Relaxed surfaces of MgSiAs2 (P-42c)

Miller indices refer to the conventional cell with roughly a = 5.9 Å, c = 10.7 Å. A slab's termination, or an adsorbate's site, needn't be the most stable one. Unless it was free, the lattice is the bulk crystal's, which may come from another functional.

A (110) slab (24 As, 12 Mg and 12 Si atoms), relaxed in r2SCAN with the first 16 atoms held:
48
Lattice="8.3212 0 0 0 10.8002 0 0 0 24.9625" pbc="T T F"
As 4.012 1.327 11.321
As 4.309 6.727 11.321
Si 2.08 2.7 11.413
Mg 6.241 2.7 11.413
Mg 2.08 8.1 11.413
Si 6.241 8.1 11.413
As 0.148 1.327 11.506
As 8.173 6.727 11.506
As 1.988 4.073 13.345
As 6.334 9.474 13.345
Si 0 0 13.494
Mg 4.161 0 13.494
Si 0 5.4 13.494
Mg 4.161 5.4 13.494
As 6.334 4.073 13.642
As 1.988 9.474 13.642
As 8.123 1.449 6.891
As 0.198 6.849 6.891
As 4.362 0.976 7.227
As 3.959 6.376 7.227
Mg 2.151 2.408 7.569
Mg 6.171 7.808 7.569
Si 6.235 2.291 7.723
Si 2.086 7.691 7.723
Mg 8.246 0.141 9.173
As 6.195 4.111 9.153
Mg 0.076 5.541 9.173
As 2.126 9.512 9.153
Si 4.18 5.37 9.356
Si 4.142 10.771 9.356
As 2.185 4.093 9.51
As 6.137 9.493 9.51
As 8.219 1.338 15.493
As 0.102 6.738 15.493
As 4.304 1.384 15.64
Si 6.292 2.713 15.596
As 4.017 6.784 15.64
Si 2.029 8.113 15.596
Mg 2.087 2.791 15.674
Mg 6.234 8.191 15.674
Si 3.994 4.984 17.111
Si 4.327 10.384 17.111
Mg 0.069 5.06 17.402
Mg 8.252 10.46 17.402
As 6.046 3.896 17.639
As 2.275 9.296 17.639
As 2.291 3.933 18.1
As 6.03 9.333 18.1

A (101) slab (32 As, 16 Mg and 16 Si atoms), relaxed in r2SCAN with the first 20 atoms held:
64
Lattice="11.768 0 0 0 12.299 0 0 0 24.6539" pbc="T T F"
Mg 2.942 3.335 11.035
Mg 8.826 3.335 11.035
Si 0 9.484 11.035
Si 5.884 9.484 11.035
As 4.374 7.697 11.543
As 10.258 7.697 11.543
As 1.301 1.485 11.658
As 7.185 1.485 11.658
Mg 0 5.706 12.327
Mg 5.884 5.706 12.327
Mg 2.942 11.855 12.327
Mg 8.826 11.855 12.327
As 1.301 9.927 12.996
As 7.185 9.927 12.996
As 4.374 3.714 13.111
As 10.258 3.714 13.111
Si 0 1.927 13.619
Si 5.884 1.927 13.619
Mg 2.942 8.077 13.619
Mg 8.826 8.077 13.619
As 9.534 6.48 7.553
As 3.965 6.07 7.787
As 7.714 0.959 7.948
As 1.293 1.162 7.866
Mg 2.337 3.662 8.145
Mg 8.528 10.949 8.7
Mg 2.506 11.366 8.725
As 9.67 2.267 8.781
As 4.668 2.768 9.036
Si 5.509 4.882 8.975
As 7.01 8.919 9.029
Si 9.771 4.693 9.071
Mg 11.594 6.912 9.072
As 1.454 8.953 9.165
Si 8.622 7.355 9.602
Si 6.073 0.941 9.72
Si 11.69 1.015 9.703
Si 2.977 7.132 9.732
As 1.532 5.324 10.213
As 7.432 5.373 10.226
As 4.618 11.388 10.216
As 10.495 11.312 10.268
As 10.502 0.023 14.438
As 4.611 0.099 14.386
As 1.548 6.038 14.428
As 7.416 6.087 14.441
Si 8.861 4.279 14.922
Si 0.189 10.47 14.934
Si 5.806 10.396 14.951
Si 2.738 4.056 15.052
As 7.338 2.458 15.489
As 1.126 2.492 15.625
Mg 5.71 4.499 15.582
Si 3.887 6.719 15.583
As 10.552 8.643 15.618
Si 11.393 6.529 15.679
Mg 8.39 0.045 15.929
As 3.786 9.144 15.873
Mg 2.644 0.462 15.954
Mg 8.221 7.749 16.508
As 1.83 10.452 16.706
As 7.177 10.249 16.788
As 9.849 5.341 16.867
As 3.65 4.931 17.101

A (102) slab (24 As, 12 Mg and 12 Si atoms), relaxed in r2SCAN with the first 16 atoms held:
48
Lattice="5.884 0 0 0 15.9728 0 0 0 24.4968" pbc="T T F"
As 4.374 1.112 11.139
Si 0 2.968 11.237
As 4.583 4.977 11.193
Si 0 6.961 11.237
Si 0 10.954 11.237
Mg 0 14.947 11.237
As 4.583 8.944 11.28
As 4.374 12.809 11.335
As 1.51 10.893 13.093
Mg 2.942 0.8 13.226
As 1.301 2.752 13.235
Mg 2.942 4.793 13.226
As 1.301 6.835 13.217
Mg 2.942 8.787 13.226
Si 2.942 12.78 13.226
As 1.51 14.667 13.358
As 4.398 5.535 6.795
As 4.517 9.257 6.905
As 4.662 13.197 6.935
As 4.19 0.977 7.17
Mg 5.495 3.265 7.617
Si 5.466 7.258 7.754
Si 5.504 11.181 7.775
Si 5.556 15.165 7.886
Mg 3.059 5.161 9.074
Mg 3.084 13.037 9.095
As 1.609 15.154 9.131
Si 2.95 1.174 9.219
Mg 2.997 9.13 9.174
As 1.526 3.059 9.334
As 1.345 7.106 9.291
As 1.321 11.158 9.3
As 4.403 12.763 15.119
As 4.596 0.659 15.179
Si 5.85 6.54 15.187
Si 0.08 2.619 15.295
As 4.567 4.567 15.263
As 4.457 8.483 15.333
Mg 0.087 10.654 15.346
Si 0.027 14.633 15.272
Si 2.549 8.531 16.616
Mg 2.528 0.406 16.779
Mg 2.642 4.55 16.906
Mg 2.618 12.663 16.94
As 1.24 6.698 17.159
As 1.192 2.532 17.293
As 0.879 14.463 17.405
As 1.614 10.353 17.476

A (116) slab (56 As, 28 Mg and 28 Si atoms), relaxed in r2SCAN with the first 48 atoms held:
112
Lattice="8.3212 0 0 0 27.1998 0 0 0 24.7256" pbc="T T F"
Mg 0 0.47 10.464
Si 4.161 0.47 10.464
Si 2.08 7.27 10.464
Mg 6.241 7.27 10.464
Si 0 14.07 10.464
Mg 4.161 14.07 10.464
Si 2.08 20.87 10.464
Mg 6.241 20.87 10.464
As 8.173 2.991 10.819
As 6.148 9.86 10.84
As 4.309 16.591 10.819
As 6.334 23.46 10.84
As 4.309 2.821 10.893
As 8.173 16.421 10.893
As 2.173 9.588 10.957
As 1.988 23.188 10.957
Mg 2.08 3.451 12.116
Si 6.241 3.451 12.116
Mg 0 10.251 12.116
Si 4.161 10.251 12.116
Mg 2.08 17.051 12.116
Si 6.241 17.051 12.116
Si 0 23.851 12.116
Mg 4.161 23.851 12.116
As 1.988 6.042 12.492
As 4.012 12.602 12.545
As 0.148 12.772 12.471
As 2.173 19.642 12.492
As 0.148 26.202 12.545
As 4.012 26.372 12.471
As 6.334 5.77 12.609
As 6.148 19.37 12.609
Si 0 6.433 13.768
Mg 4.161 6.433 13.768
Si 2.08 13.233 13.768
Mg 6.241 13.233 13.768
Mg 0 20.033 13.768
Si 4.161 20.033 13.768
Si 2.08 26.833 13.768
Mg 6.241 26.833 13.768
As 6.148 2.223 14.144
As 4.309 8.954 14.123
As 6.334 15.823 14.144
As 8.173 22.554 14.123
As 8.173 8.784 14.197
As 4.309 22.383 14.197
As 2.173 1.951 14.261
As 1.988 15.551 14.261
As 6.509 4.098 7.219
As 5.972 17.698 7.219
As 8.051 10.653 7.254
As 4.431 24.253 7.254
Mg 0.67 8.341 7.423
Mg 3.491 21.94 7.423
As 1.84 3.754 7.454
As 4.331 10.654 7.461
As 2.32 17.354 7.454
As 8.151 24.253 7.461
Mg 5.687 1.711 7.631
Mg 6.794 15.311 7.631
Si 2.968 1.836 7.726
Si 1.193 15.436 7.726
Si 3.318 8.688 7.895
Si 0.843 22.288 7.895
Mg 4.275 4.325 8.55
Mg 1.864 11.157 8.625
Mg 8.207 17.925 8.55
Mg 2.296 24.757 8.625
Si 8.208 4.225 8.75
Si 6.337 10.986 8.729
Si 4.273 17.825 8.75
Si 6.145 24.586 8.729
As 2.218 0.166 9.214
As 0.131 6.607 9.222
As 1.943 13.766 9.214
As 4.03 20.206 9.222
As 4.026 6.824 9.251
As 6.363 13.338 9.309
As 0.135 20.424 9.251
As 6.119 26.938 9.309
Si 4.233 2.436 15.413
Si 6.142 9.266 15.447
Mg 2.143 9.41 15.441
Si 8.249 16.036 15.413
Si 6.34 22.866 15.447
Mg 2.017 23.01 15.441
Mg 0.011 2.649 15.524
Mg 4.15 16.249 15.524
As 4.239 4.752 15.944
As 0.331 5.276 15.863
As 6.488 11.57 15.927
As 2.369 12.052 15.902
As 8.243 18.352 15.944
As 3.83 18.876 15.863
As 5.994 25.17 15.927
As 1.792 25.652 15.902
Si 2.467 6.028 16.515
Si 4.593 12.741 16.466
Si 1.694 19.628 16.515
Si 7.889 26.341 16.466
Mg 6.336 6.067 16.745
Mg 6.145 19.667 16.745
Mg 0.163 12.923 16.922
Mg 3.998 26.523 16.922
As 7.422 1.121 17.497
As 2.992 8.001 17.537
As 5.06 14.721 17.497
As 1.169 21.601 17.537
As 4.972 1.575 17.564
As 5.472 8.312 17.563
As 7.51 15.175 17.564
As 7.01 21.912 17.563
